Relaxed crystal structures

Cu(C5H3O2N2)(N3) (C2/c), relaxed in r2SCAN+rVV10:
{"group": "C2/c", "cell": {"a": 9.862, "b": 11.284, "c": 12.749, "beta": 99.29}, "sites": [["Cu", "4e", 0, 0.1055, 0.25], ["Cu", "4e", 0, 0.8224, 0.25], ["C", "8f", 0.0441, 0.2878, 0.0858], ["C", "8f", 0.1237, 0.3661, 0.0383], ["C", "8f", 0.2113, 0.3156, 0.683], ["C", "8f", 0.2293, 0.2454, 0.2135], ["C", "8f", 0.2609, 0.3774, 0.0825], ["O", "8f", 0.0863, 0.2952, 0.6504], ["O", "8f", 0.2083, 0.1233, 0.3601], ["N", "8f", 0.0599, 0.0231, 0.6579], ["N", "8f", 0.0978, 0.2284, 0.1738], ["N", "8f", 0.1795, 0.0283, 0.6495], ["N", "8f", 0.187, 0.1844, 0.8306], ["N", "8f", 0.2059, 0.4632, 0.3579], ["H", "8f", 0.0629, 0.2713, 0.4459], ["H", "8f", 0.0809, 0.4142, 0.9675], ["H", "8f", 0.1687, 0.0647, 0.9498]]}

KFeC6O6N3·4H2O (P2/c), relaxed in r2SCAN+rVV10:
{"group": "P2/c", "cell": {"a": 6.971, "b": 8.689, "c": 10.089, "beta": 106.64}, "sites": [["K", "2e", 0, 0.0592, 0.25], ["Fe", "2f", 0.5, 0.9244, 0.25], ["C", "2f", 0.5, 0.2143, 0.25], ["C", "2f", 0.5, 0.3854, 0.25], ["C", "4g", 0.2837, 0.2951, 0.8957], ["C", "4g", 0.3964, 0.3911, 0.8191], ["O", "4g", 0.1163, 0.2879, 0.4363], ["O", "4g", 0.1921, 0.3599, 0.9678], ["O", "4g", 0.2521, 0.0474, 0.5789], ["O", "4g", 0.2983, 0.1503, 0.8763], ["O", "4g", 0.4018, 0.1424, 0.3179], ["N", "2f", 0.5, 0.692, 0.25], ["N", "4g", 0.3911, 0.458, 0.3215], ["H", "4g", 0.0128, 0.3372, 0.4691], ["H", "4g", 0.2011, 0.3645, 0.4099], ["H", "4g", 0.2098, 0.1455, 0.5252], ["H", "4g", 0.2764, 0.0288, 0.0133]]}

Na2Cu(C3H2O3N3)4·6H2O (P-1), relaxed in r2SCAN+rVV10:
{"group": "P-1", "cell": {"a": 6.538, "b": 10.339, "c": 10.349, "alpha": 61.78, "beta": 82.72, "gamma": 72.6}, "sites": [["Na", "2i", 0.2397, 0.4728, 0.5968], ["Cu", "1a", 0, 0, 0], ["C", "2i", 0.0526, 0.6703, 0.8022], ["C", "2i", 0.1034, 0.0859, 0.1984], ["C", "2i", 0.1012, 0.7091, 0.008], ["C", "2i", 0.3233, 0.9347, 0.6084], ["C", "2i", 0.4711, 0.2685, 0.1898], ["C", "2i", 0.4835, 0.6945, 0.6031], ["O", "2i", 0.004, 0.328, 0.6053], ["O", "2i", 0.0861, 0.5884, 0.7425], ["O", "2i", 0.1823, 0.6575, 0.1307], ["O", "2i", 0.2106, 0.9508, 0.2628], ["O", "2i", 0.2091, 0.0687, 0.5432], ["O", "2i", 0.2801, 0.0076, 0.9141], ["O", "2i", 0.3952, 0.3273, 0.0634], ["O", "2i", 0.4257, 0.2563, 0.8192], ["O", "2i", 0.4876, 0.3873, 0.4569], ["N", "2i", 0.0163, 0.1445, 0.064], ["N", "2i", 0.0647, 0.18, 0.2635], ["N", "2i", 0.1313, 0.6189, 0.9396], ["N", "2i", 0.3601, 0.8418, 0.5417], ["N", "2i", 0.4093, 0.8773, 0.7425], ["N", "2i", 0.4313, 0.3565, 0.2621], ["H", "2i", 0.0629, 0.6958, 0.2998], ["H", "2i", 0.0643, 0.2313, 0.6024], ["H", "2i", 0.1225, 0.1363, 0.3695], ["H", "2i", 0.2292, 0.5076, 0.9895], ["H", "2i", 0.3242, 0.1017, 0.8827], ["H", "2i", 0.2975, 0.8846, 0.4375], ["H", "2i", 0.3328, 0.9653, 0.8414], ["H", "2i", 0.3385, 0.4687, 0.2117], ["H", "2i", 0.4394, 0.2715, 0.9036], ["H", "2i", 0.4303, 0.7952, 0.1968]]}

Na2Cu(C3H2O3N3)4·6H2O (P-1), relaxed in r2SCAN+rVV10:
{"group": "P-1", "cell": {"a": 9.017, "b": 9.358, "c": 10.237, "alpha": 54.24, "beta": 55.66, "gamma": 68.69}, "sites": [["Cu", "1a", 0, 0, 0], ["Na", "2i", 0.0123, -0.0052, 0.3322], ["N", "2i", 0.2559, -0.0825, 0.9001], ["C", "2i", 0.3526, -0.0693, 0.9563], ["C", "2i", 0.3382, -0.1188, 0.7634], ["O", "2i", 0.2799, -0.039, 0.0828], ["O", "2i", 0.2571, -0.1265, 0.7027], ["N", "2i", 0.5376, -0.0834, 0.8644], ["N", "2i", 0.5238, -0.1466, 0.6872], ["H", "2i", 0.4727, 0.279, 0.6006], ["H", "2i", 0.5866, -0.1734, 0.584], ["C", "2i", 0.6308, -0.1217, 0.7269], ["O", "2i", 0.7956, -0.1348, 0.6476], ["N", "2i", 0.0786, 0.2499, 0.861], ["C", "2i", 0.1128, 0.3368, 0.9102], ["C", "2i", 0.0691, 0.3372, 0.7039], ["O", "2i", 0.1047, 0.2718, 0.0587], ["O", "2i", 0.0364, 0.2606, 0.6574], ["N", "2i", 0.1648, 0.51, 0.7806], ["N", "2i", 0.0949, 0.516, 0.5943], ["H", "2i", 0.1851, 0.5764, 0.8196], ["H", "2i", 0.0636, 0.5904, 0.488], ["C", "2i", 0.1448, 0.6094, 0.6264], ["O", "2i", 0.1714, 0.7672, 0.5245], ["O", "2i", 0.2766, 0.4969, 0.0203], ["H", "2i", 0.3906, 0.0526, 0.1049], ["H", "2i", 0.2131, 0.3943, 0.079], ["O", "2i", 0.471, 0.2805, 0.5067], ["H", "2i", 0.6356, 0.5291, 0.673], ["H", "2i", 0.5898, 0.2307, 0.4488], ["O", "2i", 0.63, 0.4598, 0.7919], ["H", "2i", 0.5013, 0.469, 0.8736], ["H", "2i", 0.7168, 0.5034, 0.8871]]}

CoMoC2O4N2H8 (P21/c), relaxed in r2SCAN+rVV10:
{"group": "P2_1/c", "cell": {"a": 10.19, "b": 9.518, "c": 7.089, "beta": 106.93}, "sites": [["N", "4e", 0.1638, 0.049, 0.2604], ["N", "4e", 0.3282, 0.691, 0.8045], ["H", "4e", -0.0059, 0.5946, 0.6788], ["H", "4e", 0.1073, 0.5931, 0.5283], ["H", "4e", 0.1293, 0.1308, 0.1667], ["H", "4e", 0.1391, 0.6943, 0.2507], ["H", "4e", 0.1415, 0.0731, 0.3884], ["H", "4e", 0.1794, 0.6897, 0.9538], ["H", "4e", 0.3452, 0.7388, 0.6859], ["H", "4e", 0.3942, 0.7382, 0.924], ["Co", "4e", 0.377, 0.025, 0.3127], ["Mo", "4e", 0.3413, 0.1026, 0.7923], ["C", "4e", 0.1012, 0.5856, 0.679], ["C", "4e", 0.184, 0.703, 0.8028], ["O", "4e", 0.1693, 0.1337, 0.6689], ["O", "4e", 0.3548, 0.0093, 0.0143], ["O", "4e", 0.4115, 0.0064, 0.624], ["O", "4e", 0.424, 0.2324, 0.346]]}

CoMoC2O4N2H8 (P21/c), relaxed in r2SCAN:
{"group": "P2_1/c", "cell": {"a": 10.445, "b": 9.769, "c": 7.095, "beta": 105.64}, "sites": [["N", "4e", 0.173, 0.056, 0.2705], ["N", "4e", 0.3287, 0.6799, 0.8104], ["H", "4e", 0.0064, 0.5816, 0.7045], ["H", "4e", 0.1121, 0.586, 0.5455], ["H", "4e", 0.1399, 0.1343, 0.1755], ["H", "4e", 0.1452, 0.7109, 0.2727], ["H", "4e", 0.1532, 0.0828, 0.399], ["H", "4e", 0.189, 0.674, 0.9715], ["H", "4e", 0.3417, 0.7254, 0.6886], ["H", "4e", 0.3943, 0.7262, 0.9254], ["Co", "4e", 0.3804, 0.0304, 0.3159], ["Mo", "4e", 0.348, 0.1057, 0.7981], ["C", "4e", 0.1095, 0.5752, 0.6975], ["C", "4e", 0.1902, 0.6892, 0.8195], ["O", "4e", 0.1813, 0.136, 0.6813], ["O", "4e", 0.36, 0.015, 0.0191], ["O", "4e", 0.4156, 0.0111, 0.6276], ["O", "4e", 0.4284, 0.2332, 0.3484]]}

Co(C5H3ON4)(N3)·H2O (P21/c), relaxed in r2SCAN+rVV10:
{"group": "P2_1/c", "cell": {"a": 6.874, "b": 10.035, "c": 12.651, "beta": 112.61}, "sites": [["Co", "4e", 0.1892, 0.1115, 0.0409], ["C", "4e", 0.2071, 0.1061, 0.2937], ["C", "4e", 0.2064, 0.1995, 0.3752], ["C", "4e", 0.2264, 0.5272, 0.8277], ["C", "4e", 0.2279, 0.053, 0.5105], ["C", "4e", 0.2383, 0.5504, 0.9376], ["O", "4e", 0.1999, 0.0663, 0.8757], ["O", "4e", 0.4867, 0.6114, 0.3877], ["N", "4e", 0.1415, 0.5978, 0.5451], ["N", "4e", 0.1918, 0.195, 0.7195], ["N", "4e", 0.1946, 0.175, 0.1983], ["N", "4e", 0.1998, 0.1808, 0.8251], ["N", "4e", 0.2108, 0.1814, 0.4804], ["N", "4e", 0.243, 0.6841, 0.6063], ["N", "4e", 0.3378, 0.7307, 0.1652], ["H", "4e", 0.2343, 0.6086, 0.7739], ["H", "4e", 0.2339, 0.0315, 0.5955], ["H", "4e", 0.2553, 0.6514, 0.9692], ["H", "4e", 0.3867, 0.5385, 0.3843], ["H", "4e", 0.4305, 0.6559, 0.3136]]}

Na2Ni(C3H2O3N3)4·6H2O (P-1), relaxed in r2SCAN+rVV10:
{"group": "P-1", "cell": {"a": 6.525, "b": 10.309, "c": 10.396, "alpha": 112.65, "beta": 109.53, "gamma": 97.58}, "sites": [["Na", "2i", 0.291, 0.5978, 0.5282], ["Ni", "1a", 0, 0, 0], ["C", "2i", 0.1781, 0.3957, 0.6935], ["C", "2i", 0.1886, 0.8022, 0.0825], ["C", "2i", 0.1862, 0.0087, 0.2879], ["C", "2i", 0.2573, 0.3905, 0.9352], ["C", "2i", 0.2595, 0.1882, 0.7316], ["C", "2i", 0.2773, 0.8033, 0.3285], ["O", "2i", 0.1251, 0.4556, 0.6109], ["O", "2i", 0.1656, 0.7376, 0.9482], ["O", "2i", 0.1566, 0.1311, 0.3404], ["O", "2i", 0.2758, 0.0793, 0.0042], ["O", "2i", 0.2768, 0.4562, 0.0695], ["O", "2i", 0.2767, 0.0617, 0.6728], ["O", "2i", 0.3267, 0.7438, 0.4114], ["O", "2i", 0.3275, 0.8221, 0.7485], ["O", "2i", 0.3289, 0.3945, 0.3264], ["N", "2i", 0.1543, 0.9358, 0.1396], ["N", "2i", 0.2026, 0.4574, 0.8415], ["N", "2i", 0.2122, 0.2607, 0.6431], ["N", "2i", 0.2448, 0.7378, 0.1782], ["N", "2i", 0.2495, 0.9406, 0.3791], ["N", "2i", 0.2846, 0.2557, 0.878], ["H", "2i", 0.1841, 0.5621, 0.8841], ["H", "2i", 0.1924, 0.2103, 0.5302], ["H", "2i", 0.2351, 0.8063, 0.8007], ["H", "2i", 0.2333, 0.2992, 0.2997], ["H", "2i", 0.2595, 0.6319, 0.135], ["H", "2i", 0.2632, 0.9903, 0.4909], ["H", "2i", 0.2853, 0.1539, 0.9629], ["H", "2i", 0.2955, 0.905, 0.7305], ["H", "2i", 0.2945, 0.3997, 0.2302], ["H", "2i", 0.4147, 0.1131, 0.1007]]}

Na2Ni(C3H2O3N3)4·6H2O (P-1), relaxed in r2SCAN+rVV10:
{"group": "P-1", "cell": {"a": 9.025, "b": 9.909, "c": 10.417, "alpha": 51.12, "beta": 54.94, "gamma": 66.35}, "sites": [["Ni", "1a", 0, 0, 0], ["Na", "2i", 0.0198, -0.0172, 0.3228], ["N", "2i", 0.2638, -0.0834, 0.9045], ["C", "2i", 0.361, -0.0668, 0.9548], ["C", "2i", 0.3478, -0.116, 0.7694], ["O", "2i", 0.2869, -0.0368, 0.0785], ["O", "2i", 0.2657, -0.1223, 0.7104], ["N", "2i", 0.5476, -0.0782, 0.862], ["N", "2i", 0.5358, -0.1403, 0.691], ["H", "2i", 0.5606, 0.2693, 0.5426], ["H", "2i", 0.6015, -0.1583, 0.5843], ["C", "2i", 0.6422, -0.1069, 0.7217], ["O", "2i", 0.8082, -0.1056, 0.6318], ["N", "2i", 0.0749, 0.2395, 0.8854], ["C", "2i", 0.104, 0.3348, 0.9193], ["C", "2i", 0.0836, 0.3077, 0.7222], ["O", "2i", 0.0908, 0.282, 0.0687], ["O", "2i", 0.0545, 0.2137, 0.6985], ["N", "2i", 0.1549, 0.5038, 0.773], ["N", "2i", 0.1207, 0.4795, 0.5861], ["H", "2i", 0.1635, 0.5809, 0.8013], ["H", "2i", 0.146, 0.5277, 0.456], ["C", "2i", 0.162, 0.5832, 0.6052], ["O", "2i", 0.2037, 0.7334, 0.4812], ["O", "2i", 0.2815, 0.4807, 0.0363], ["H", "2i", 0.3839, 0.0441, 0.1101], ["H", "2i", 0.2077, 0.3935, 0.0878], ["O", "2i", 0.4991, 0.2621, 0.4957], ["H", "2i", 0.5897, 0.564, 0.6701], ["H", "2i", 0.5962, 0.2106, 0.4219], ["O", "2i", 0.6279, 0.4844, 0.7679], ["H", "2i", 0.5103, 0.4612, 0.8786], ["H", "2i", 0.7195, 0.5315, 0.8628]]}
